Relaxed structures from a DFT study of the fcc Cu(111) / 2 atomic planes of bcc W(110) / fcc Cu(111) junction

They can include metastable forms and reference structures, such as a clean host or a free molecule. Learned potentials proposed many of the starting structures, and made any amorphous part.

The stack (Cu88W14), relaxed in r2SCAN under constraints:
102
Lattice="4.4134 0 0 -2.2067 11.2823 0 0 0 37" pbc="T T F"
Cu 2.846 0 6.5
Cu 0.639 1.254 6.5
Cu 2.846 2.507 6.5
Cu 0.639 3.761 6.5
Cu 2.846 5.014 6.5
Cu 0.639 6.268 6.5
Cu 2.846 7.522 6.5
Cu 0.639 8.775 6.5
Cu -1.567 10.029 6.5
Cu 1.394 0 8.565
Cu 3.601 1.254 8.565
Cu 1.394 2.507 8.565
Cu 3.601 3.761 8.565
Cu 1.394 5.014 8.565
Cu -0.812 6.268 8.565
Cu 1.394 7.522 8.565
Cu -0.812 8.775 8.565
Cu 1.394 10.029 8.565
Cu 4.369 0.022 10.61
Cu 2.175 1.271 10.627
Cu -0.029 2.508 10.633
Cu 2.17 3.753 10.615
Cu -0.061 5.01 10.611
Cu 2.112 6.275 10.623
Cu -0.113 7.53 10.634
Cu 2.102 8.782 10.628
Cu -0.074 10.044 10.614
Cu 2.876 5.034 12.644
Cu 2.944 0.002 12.656
Cu 0.813 1.252 12.72
Cu 3.034 2.528 12.737
Cu 0.771 3.785 12.677
Cu 0.565 6.279 12.692
Cu 2.716 7.531 12.749
Cu 0.537 8.792 12.718
Cu -1.579 10.034 12.652
Cu 3.845 1.043 14.728
Cu 1.621 2.625 14.731
Cu -0.502 4.225 14.721
Cu 1.855 5.874 14.728
Cu -0.283 7.473 14.742
Cu 1.891 9.061 14.734
Cu -0.449 10.699 14.72
W 1.75 1.02 16.771
W -0.458 2.635 16.772
W 1.761 4.247 16.77
W -0.428 5.853 16.773
W 1.788 7.468 16.778
W -0.425 9.085 16.776
W 1.766 10.694 16.771
W 3.943 1.024 18.967
W 1.733 2.639 18.964
W -0.451 4.251 18.982
W 1.789 5.861 18.984
W -0.401 7.47 18.974
W 1.795 9.082 18.981
W -0.443 10.693 18.984
Cu 0.9 1.24 21.184
Cu 3.121 2.503 21.175
Cu 0.804 3.757 21.234
Cu 0.481 6.249 21.231
Cu 2.614 7.514 21.187
Cu 0.451 8.784 21.215
Cu 0.768 11.274 21.247
Cu 2.841 5.001 21.269
Cu -1.615 10.032 21.265
Cu 3.663 1.253 23.29
Cu 1.46 2.511 23.288
Cu 3.635 3.773 23.302
Cu 1.373 5.038 23.319
Cu -0.878 6.288 23.318
Cu 1.312 7.526 23.305
Cu -0.883 8.762 23.317
Cu 1.361 10.008 23.325
Cu -0.79 11.27 23.308
Cu 4.346 0.004 25.37
Cu 2.149 1.259 25.362
Cu -0.058 2.514 25.362
Cu 2.139 3.769 25.366
Cu -0.08 5.026 25.377
Cu 2.119 6.28 25.383
Cu -0.088 7.529 25.383
Cu 2.121 8.777 25.385
Cu -0.079 10.03 25.381
Cu 2.882 0.017 27.433
Cu 0.676 1.271 27.433
Cu 2.882 2.524 27.433
Cu 0.676 3.778 27.433
Cu 2.882 5.032 27.433
Cu 0.676 6.285 27.433
Cu 2.882 7.539 27.433
Cu 0.676 8.792 27.433
Cu -1.531 10.046 27.433
Cu 1.431 0.017 29.498
Cu 3.637 1.271 29.498
Cu 1.431 2.524 29.498
Cu 3.637 3.778 29.498
Cu 1.431 5.032 29.498
Cu -0.776 6.285 29.498
Cu 1.431 7.539 29.498
Cu -0.776 8.792 29.498
Cu 1.431 10.046 29.498

The stack (Cu90W14), relaxed in r2SCAN under constraints:
104
Lattice="4.4134 0 0 -2.2067 11.2823 0 0 0 37" pbc="T T F"
Cu 2.846 0 6.5
Cu 0.639 1.254 6.5
Cu 2.846 2.507 6.5
Cu 0.639 3.761 6.5
Cu 2.846 5.014 6.5
Cu 0.639 6.268 6.5
Cu 2.846 7.522 6.5
Cu 0.639 8.775 6.5
Cu -1.567 10.029 6.5
Cu 1.394 0 8.565
Cu 3.601 1.254 8.565
Cu 1.394 2.507 8.565
Cu 3.601 3.761 8.565
Cu 1.394 5.014 8.565
Cu -0.812 6.268 8.565
Cu 1.394 7.522 8.565
Cu -0.812 8.775 8.565
Cu 1.394 10.029 8.565
Cu 4.345 0.011 10.627
Cu 2.15 1.267 10.616
Cu -0.051 2.52 10.613
Cu 2.157 3.767 10.614
Cu -0.05 5.018 10.614
Cu 2.147 6.273 10.622
Cu -0.072 7.53 10.633
Cu 2.126 8.785 10.637
Cu -0.079 10.038 10.636
Cu 2.87 0.027 12.69
Cu 0.717 1.287 12.672
Cu 2.958 2.531 12.683
Cu 0.757 3.766 12.69
Cu 2.941 5.006 12.675
Cu 0.687 6.261 12.68
Cu 2.84 7.527 12.7
Cu 0.608 8.788 12.716
Cu -1.588 10.045 12.71
Cu 1.332 0.02 14.745
Cu 3.713 1.263 14.737
Cu -0.806 6.29 14.725
Cu 1.634 2.513 14.79
Cu -0.549 3.783 14.807
Cu 1.566 5.044 14.753
Cu 1.237 7.534 14.779
Cu -1.058 8.791 14.834
Cu 1.188 10.056 14.813
W 2.523 0.663 17.015
W 0.276 2.276 17.022
W 2.468 3.888 17.019
W 0.282 5.5 17.003
W 2.53 7.111 17.021
W 0.351 8.722 17.044
W -1.856 10.334 17.032
W 0.336 0.622 19.232
W 2.501 2.234 19.236
W 0.264 3.846 19.217
W 2.475 5.458 19.21
W 0.301 7.068 19.237
W 2.547 8.68 19.248
W 0.355 10.293 19.232
Cu 1.651 4.067 21.431
Cu -0.538 5.332 21.423
Cu -1.046 10.342 21.442
Cu 3.411 0.328 21.471
Cu 1.344 1.576 21.52
Cu 3.726 2.818 21.498
Cu 1.564 6.585 21.486
Cu -0.813 7.829 21.529
Cu 1.237 9.077 21.489
Cu 0.001 4.079 23.54
Cu 2.213 5.335 23.539
Cu 2.076 0.307 23.572
Cu -0.093 1.553 23.579
Cu 2.168 2.815 23.559
Cu -0.024 6.597 23.556
Cu 2.127 7.863 23.575
Cu -0.124 9.115 23.575
Cu 2.065 10.353 23.56
Cu 0.667 0.32 25.64
Cu 2.88 1.574 25.636
Cu 0.686 2.83 25.623
Cu 2.902 4.085 25.616
Cu 0.695 5.339 25.616
Cu 2.892 6.594 25.621
Cu 0.673 7.851 25.632
Cu -1.541 9.106 25.638
Cu 0.665 10.355 25.638
Cu 3.635 0.334 27.688
Cu 1.428 1.588 27.688
Cu 3.635 2.842 27.688
Cu 1.428 4.095 27.688
Cu -0.779 5.349 27.688
Cu 1.428 6.602 27.688
Cu -0.779 7.856 27.688
Cu 1.428 9.11 27.688
Cu -0.779 10.363 27.688
Cu 2.183 0.334 29.753
Cu -0.024 1.588 29.753
Cu 2.183 2.842 29.753
Cu -0.024 4.095 29.753
Cu 2.183 5.349 29.753
Cu -0.024 6.602 29.753
Cu 2.183 7.856 29.753
Cu -0.024 9.11 29.753
Cu 2.183 10.363 29.753

The stack (Cu88W14), relaxed in r2SCAN under constraints:
102
Lattice="4.4134 0 0 -2.2067 11.2823 0 0 0 37" pbc="T T F"
Cu 2.846 0 6.5
Cu 0.639 1.254 6.5
Cu 2.846 2.507 6.5
Cu 0.639 3.761 6.5
Cu 2.846 5.014 6.5
Cu 0.639 6.268 6.5
Cu 2.846 7.522 6.5
Cu 0.639 8.775 6.5
Cu -1.567 10.029 6.5
Cu 1.394 0 8.565
Cu 3.601 1.254 8.565
Cu 1.394 2.507 8.565
Cu 3.601 3.761 8.565
Cu 1.394 5.014 8.565
Cu -0.812 6.268 8.565
Cu 1.394 7.522 8.565
Cu -0.812 8.775 8.565
Cu 1.394 10.029 8.565
Cu 4.339 0.013 10.633
Cu 2.145 1.269 10.621
Cu -0.052 2.524 10.613
Cu 2.158 3.775 10.613
Cu -0.048 5.022 10.614
Cu 2.154 6.274 10.617
Cu -0.064 7.53 10.627
Cu 2.131 8.786 10.636
Cu -0.08 10.041 10.637
Cu 2.84 0.026 12.699
Cu 0.687 1.292 12.678
Cu 2.942 2.545 12.672
Cu 0.758 3.783 12.689
Cu 2.959 5.019 12.685
Cu 0.719 6.263 12.675
Cu 2.871 7.523 12.689
Cu 0.619 8.789 12.706
Cu -1.599 10.047 12.713
Cu 3.612 1.276 14.73
Cu -0.7 6.305 14.736
Cu 1.333 7.549 14.741
Cu 1.238 0.033 14.779
Cu 1.571 2.52 14.757
Cu -0.545 3.781 14.807
Cu 1.634 5.052 14.789
Cu -1.017 8.797 14.806
Cu 1.149 10.06 14.83
W 2.528 0.462 17.022
W 0.289 2.074 17.009
W 2.476 3.686 17.021
W 0.277 5.296 17.019
W 2.513 6.906 17.009
W 0.335 8.518 17.028
W -1.866 10.132 17.041
W 0.311 0.464 19.231
W 2.503 2.077 19.215
W 0.287 3.695 19.22
W 2.501 5.305 19.227
W 0.31 6.912 19.22
W 2.529 8.526 19.223
W 0.325 10.14 19.238
Cu 2.451 0.492 21.276
Cu 0.156 2.096 21.259
Cu 2.373 3.674 21.258
Cu 0.281 5.302 21.273
Cu 2.624 6.936 21.272
Cu 0.459 8.511 21.267
Cu -1.806 10.108 21.276
Cu 3.698 0.968 23.322
Cu 1.56 2.214 23.256
Cu -0.657 3.48 23.265
Cu 1.469 4.723 23.332
Cu -0.847 5.972 23.348
Cu 1.275 7.219 23.294
Cu -0.961 8.49 23.257
Cu 1.288 9.754 23.306
Cu -0.823 11.003 23.354
Cu 2.164 0.968 25.378
Cu -0.019 2.226 25.365
Cu 2.184 3.476 25.367
Cu -0.051 4.737 25.38
Cu 2.124 6 25.388
Cu -0.099 7.252 25.376
Cu 2.104 8.492 25.364
Cu -0.096 9.733 25.38
Cu 2.131 10.987 25.388
Cu 0.681 0.979 27.433
Cu 2.888 2.233 27.433
Cu 0.681 3.486 27.433
Cu 2.888 4.74 27.433
Cu 0.681 5.993 27.433
Cu 2.888 7.247 27.433
Cu 0.681 8.5 27.433
Cu -1.525 9.754 27.433
Cu 0.681 11.008 27.433
Cu 3.643 0.979 29.498
Cu 1.436 2.233 29.498
Cu 3.643 3.486 29.498
Cu 1.436 4.74 29.498
Cu -0.77 5.993 29.498
Cu 1.436 7.247 29.498
Cu -0.77 8.5 29.498
Cu 1.436 9.754 29.498
Cu -0.77 11.008 29.498

The stack (Cu89W14), relaxed in r2SCAN under constraints:
103
Lattice="4.4134 0 0 -2.2067 11.2823 0 0 0 37" pbc="T T F"
Cu 2.846 0 6.5
Cu 0.639 1.254 6.5
Cu 2.846 2.507 6.5
Cu 0.639 3.761 6.5
Cu 2.846 5.014 6.5
Cu 0.639 6.268 6.5
Cu 2.846 7.522 6.5
Cu 0.639 8.775 6.5
Cu -1.567 10.029 6.5
Cu 1.394 0 8.565
Cu 3.601 1.254 8.565
Cu 1.394 2.507 8.565
Cu 3.601 3.761 8.565
Cu 1.394 5.014 8.565
Cu -0.812 6.268 8.565
Cu 1.394 7.522 8.565
Cu -0.812 8.775 8.565
Cu 1.394 10.029 8.565
Cu 4.33 0.008 10.643
Cu 2.127 1.26 10.64
Cu -0.067 2.516 10.627
Cu 2.153 3.772 10.61
Cu -0.047 5.028 10.604
Cu 2.16 6.277 10.608
Cu -0.051 7.529 10.615
Cu 2.144 8.783 10.628
Cu -0.076 10.038 10.64
Cu 2.812 0.01 12.732
Cu 0.617 1.266 12.716
Cu 2.871 2.531 12.687
Cu 0.722 3.794 12.659
Cu 2.962 5.039 12.664
Cu 0.758 6.275 12.674
Cu 2.937 7.517 12.675
Cu 0.677 8.774 12.694
Cu -1.581 10.036 12.717
Cu 1.33 2.531 14.737
Cu -0.693 3.776 14.715
Cu 1.547 7.553 14.742
Cu -0.827 8.797 14.749
Cu 3.393 1.285 14.825
Cu 1.643 5.027 14.765
Cu -0.551 6.293 14.781
Cu 1.228 10.042 14.814
Cu 1.15 0.019 14.857
W 0.353 1.575 17.037
W 2.53 3.191 16.983
W 0.292 4.807 16.984
W 2.491 6.424 16.991
W 0.306 8.038 17.012
W -1.869 9.65 17.065
W 0.357 11.248 17.084
W 2.547 1.589 19.223
W 0.327 3.206 19.192
W 2.517 4.812 19.19
W 0.305 6.418 19.191
W 2.521 8.032 19.211
W 0.321 9.654 19.29
W -1.858 11.247 19.301
Cu 2.799 0.112 21.349
Cu 0.801 1.608 21.341
Cu -0.177 8.035 21.34
Cu 2.231 9.502 21.349
Cu 3.202 2.93 21.371
Cu 1.261 4.207 21.426
Cu -0.655 5.446 21.427
Cu 1.827 6.723 21.368
Cu 1.406 0.399 23.429
Cu 3.62 1.632 23.408
Cu 1.429 8.004 23.414
Cu -0.772 9.236 23.429
Cu 1.425 2.897 23.461
Cu -0.783 4.173 23.495
Cu 1.417 5.473 23.495
Cu -0.79 6.746 23.466
Cu 1.421 10.456 23.484
Cu -0.027 0.442 25.521
Cu 2.18 1.684 25.514
Cu -0.038 2.932 25.52
Cu 2.16 4.192 25.53
Cu -0.046 5.454 25.533
Cu 2.169 6.715 25.528
Cu -0.024 7.967 25.52
Cu 2.184 9.215 25.524
Cu -0.033 10.471 25.526
Cu 2.925 0.444 27.581
Cu 0.718 1.698 27.581
Cu 2.925 2.952 27.581
Cu 0.718 4.205 27.581
Cu 2.925 5.459 27.581
Cu 0.718 6.712 27.581
Cu -1.489 7.966 27.581
Cu 0.718 9.219 27.581
Cu -1.489 10.473 27.581
Cu 1.473 0.444 29.646
Cu 3.679 1.698 29.646
Cu 1.473 2.952 29.646
Cu -0.734 4.205 29.646
Cu 1.473 5.459 29.646
Cu -0.734 6.712 29.646
Cu 1.473 7.966 29.646
Cu -0.734 9.219 29.646
Cu 1.473 10.473 29.646

One of the parted halves (Cu45W14), relaxed in r2SCAN with the first 18 atoms held:
59
Lattice="4.4134 0 0 -2.2067 11.2823 0 0 0 37" pbc="T T F"
Cu 2.846 0 6.5
Cu 0.639 1.254 6.5
Cu 2.846 2.507 6.5
Cu 0.639 3.761 6.5
Cu 2.846 5.014 6.5
Cu 0.639 6.268 6.5
Cu 2.846 7.522 6.5
Cu 0.639 8.775 6.5
Cu -1.567 10.029 6.5
Cu 1.394 0 8.565
Cu 3.601 1.254 8.565
Cu 1.394 2.507 8.565
Cu 3.601 3.761 8.565
Cu 1.394 5.014 8.565
Cu -0.812 6.268 8.565
Cu 1.394 7.522 8.565
Cu -0.812 8.775 8.565
Cu 1.394 10.029 8.565
Cu 4.355 0.013 10.618
Cu 2.157 1.267 10.611
Cu -0.048 2.516 10.612
Cu 2.159 3.765 10.613
Cu -0.055 5.018 10.618
Cu 2.139 6.274 10.629
Cu -0.078 7.53 10.636
Cu 2.127 8.784 10.637
Cu -0.071 10.039 10.631
Cu 2.908 0.033 12.675
Cu 0.745 1.283 12.674
Cu 2.968 2.521 12.688
Cu 0.75 3.758 12.68
Cu 2.917 5.005 12.676
Cu 0.655 6.268 12.693
Cu 2.822 7.531 12.71
Cu 0.613 8.788 12.712
Cu -1.561 10.051 12.695
Cu 1.443 0.012 14.727
Cu 1.477 5.041 14.73
Cu 3.802 1.259 14.763
Cu 1.665 2.523 14.803
Cu -0.59 3.791 14.774
Cu -0.901 6.285 14.752
Cu 1.18 7.535 14.814
Cu -1.041 8.799 14.822
Cu 1.274 10.052 14.764
W 2.501 0.879 17.012
W 0.28 2.491 17.021
W 2.496 4.102 17.015
W 0.316 5.713 17.015
W 2.544 7.325 17.037
W 0.341 8.938 17.039
W -1.885 10.55 17.017
W 0.303 0.877 19.161
W 2.503 2.49 19.163
W 0.301 4.102 19.163
W 2.52 5.711 19.167
W 0.325 7.323 19.176
W 2.534 8.937 19.176
W 0.317 10.55 19.166

One of the parted halves (Cu45), relaxed in r2SCAN with the first 18 atoms held:
45
Lattice="4.4134 0 0 -2.2067 11.2823 0 0 0 37" pbc="T T F"
Cu 3.635 0.334 27.688
Cu 1.428 1.588 27.688
Cu 3.635 2.842 27.688
Cu 1.428 4.095 27.688
Cu -0.779 5.349 27.688
Cu 1.428 6.602 27.688
Cu -0.779 7.856 27.688
Cu 1.428 9.11 27.688
Cu -0.779 10.363 27.688
Cu 2.183 0.334 29.753
Cu -0.024 1.588 29.753
Cu 2.183 2.842 29.753
Cu -0.024 4.095 29.753
Cu 2.183 5.349 29.753
Cu -0.024 6.602 29.753
Cu 2.183 7.856 29.753
Cu -0.024 9.11 29.753
Cu 2.183 10.363 29.753
Cu 3.586 0.349 21.53
Cu 1.379 1.601 21.531
Cu 3.585 2.855 21.533
Cu 1.378 4.109 21.532
Cu -0.826 5.363 21.531
Cu 1.38 6.616 21.532
Cu -0.825 7.87 21.53
Cu 1.38 9.124 21.531
Cu -0.826 10.377 21.53
Cu 2.135 0.341 23.571
Cu -0.072 1.594 23.572
Cu 2.134 2.847 23.572
Cu -0.072 4.102 23.572
Cu 2.135 5.355 23.572
Cu -0.072 6.609 23.571
Cu 2.136 7.863 23.571
Cu -0.072 9.116 23.571
Cu 2.136 10.37 23.572
Cu 0.679 0.338 25.629
Cu 2.885 1.592 25.63
Cu 0.678 2.845 25.631
Cu 2.885 4.098 25.631
Cu 0.677 5.352 25.63
Cu 2.885 6.606 25.63
Cu 0.678 7.86 25.63
Cu -1.528 9.113 25.63
Cu 0.678 10.367 25.629
